Relaxed structures from a DFT study of Ru(dmbd)(CO)3 adsorbed on Ru(0001) precovered with 3.8 NH per nm²

They can include metastable forms and reference structures, such as a clean host or a free molecule. Learned potentials proposed many of the starting structures, and made any amorphous part.

A slab (C9H16N6O3Ru101), relaxed in rev-vdW-DF2 with the first 50 atoms held:
135
Lattice="13.5531 0 0 -6.7765 11.7373 0 0 0 25" pbc="T T F"
Ru 0 1.565 6
Ru 2.711 1.565 6
Ru 5.421 1.565 6
Ru 8.132 1.565 6
Ru 10.842 1.565 6
Ru -1.355 3.912 6
Ru 1.355 3.912 6
Ru 4.066 3.912 6
Ru 6.777 3.912 6
Ru 9.487 3.912 6
Ru -2.711 6.26 6
Ru 0 6.26 6
Ru 2.711 6.26 6
Ru 5.421 6.26 6
Ru 8.132 6.26 6
Ru -4.066 8.607 6
Ru -1.355 8.607 6
Ru 1.355 8.607 6
Ru 4.066 8.607 6
Ru 6.776 8.607 6
Ru -5.421 10.955 6
Ru -2.711 10.955 6
Ru 0 10.955 6
Ru 2.711 10.955 6
Ru 5.421 10.955 6
Ru 1.355 0.782 8.138
Ru 4.066 0.782 8.138
Ru 6.777 0.782 8.138
Ru 9.487 0.782 8.138
Ru 12.198 0.782 8.138
Ru 0 3.13 8.138
Ru 2.711 3.13 8.138
Ru 5.421 3.13 8.138
Ru 8.132 3.13 8.138
Ru 10.843 3.13 8.138
Ru -1.355 5.477 8.138
Ru 1.355 5.477 8.138
Ru 4.066 5.477 8.138
Ru 6.777 5.477 8.138
Ru 9.487 5.477 8.138
Ru -2.711 7.825 8.138
Ru 0 7.825 8.138
Ru 2.711 7.825 8.138
Ru 5.421 7.825 8.138
Ru 8.132 7.825 8.138
Ru -4.066 10.172 8.138
Ru -1.355 10.172 8.138
Ru 1.355 10.172 8.138
Ru 4.066 10.172 8.138
Ru 6.777 10.172 8.138
Ru 1.348 3.914 10.246
Ru -2.718 6.247 10.249
Ru 5.43 6.268 10.246
Ru -4.063 8.621 10.242
Ru 1.364 8.605 10.229
Ru 0.004 1.567 10.261
Ru 2.703 1.56 10.28
Ru 5.426 1.553 10.255
Ru 8.13 1.56 10.256
Ru 10.845 1.562 10.302
Ru -1.336 3.902 10.294
Ru 4.068 3.916 10.265
Ru 6.779 3.916 10.284
Ru 9.477 3.925 10.278
Ru 8.133 6.246 10.266
Ru -0.004 6.27 10.274
Ru 2.703 6.263 10.27
Ru -1.336 8.601 10.262
Ru 4.074 8.595 10.273
Ru 6.777 8.594 10.278
Ru -5.415 10.952 10.293
Ru -2.725 10.951 10.278
Ru 0.016 10.962 10.302
Ru 2.712 10.963 10.27
Ru 5.432 10.972 10.284
Ru 10.865 3.165 12.326
Ru -1.371 5.478 12.324
Ru -2.708 7.797 12.333
Ru 4.098 10.198 12.325
Ru 1.408 0.749 12.397
Ru 9.554 0.735 12.411
Ru 12.125 0.739 12.415
Ru 4.021 0.784 12.378
Ru 5.383 3.133 12.378
Ru 2.729 3.172 12.376
Ru 8.142 3.205 12.393
Ru 6.811 5.428 12.399
Ru 1.364 5.473 12.375
Ru 4.053 5.472 12.368
Ru 9.487 5.457 12.443
Ru 2.696 7.828 12.377
Ru 8.181 7.829 12.399
Ru 5.386 7.859 12.386
Ru 6.729 10.114 12.366
Ru -1.349 10.21 12.365
Ru 1.38 10.198 12.391
Ru 6.795 0.75 12.495
Ru -0.017 3.159 12.499
Ru 0.019 7.816 12.493
Ru -4.03 10.237 12.497
N -0.024 1.47 13.617
N 5.342 1.571 13.647
N 8.244 1.617 13.629
N 5.41 6.252 13.604
N 1.41 3.97 13.683
C -1.41 8.525 13.722
N 1.434 8.652 13.676
C 7.797 8.79 14.164
H 0.007 1.413 14.642
H 5.337 6.281 14.627
Ru -3.886 8.469 14.576
O 6.834 9.445 14.571
C -3.819 10.526 14.561
H 5.274 1.563 14.672
H 8.253 1.637 14.655
H 1.446 3.966 14.709
C 9.476 5.192 14.663
H 1.417 8.688 14.701
H 10.115 4.304 14.799
H 8.432 4.918 14.858
O -1.647 8.775 14.921
H -1.48 5.994 15.005
O -3.71 11.388 15.363
C -3.578 6.321 15.474
H 7.194 6.367 15.502
C -2.132 6.15 15.886
C 9.078 7.158 16.239
C 7.627 6.789 16.418
H -2.069 5.231 16.496
H -1.72 6.98 16.465
H 7.032 7.663 16.717
C -3.991 8.38 16.782
H -2.947 8.516 17.065
H 7.545 6.026 17.21
H -4.7 9.031 17.297
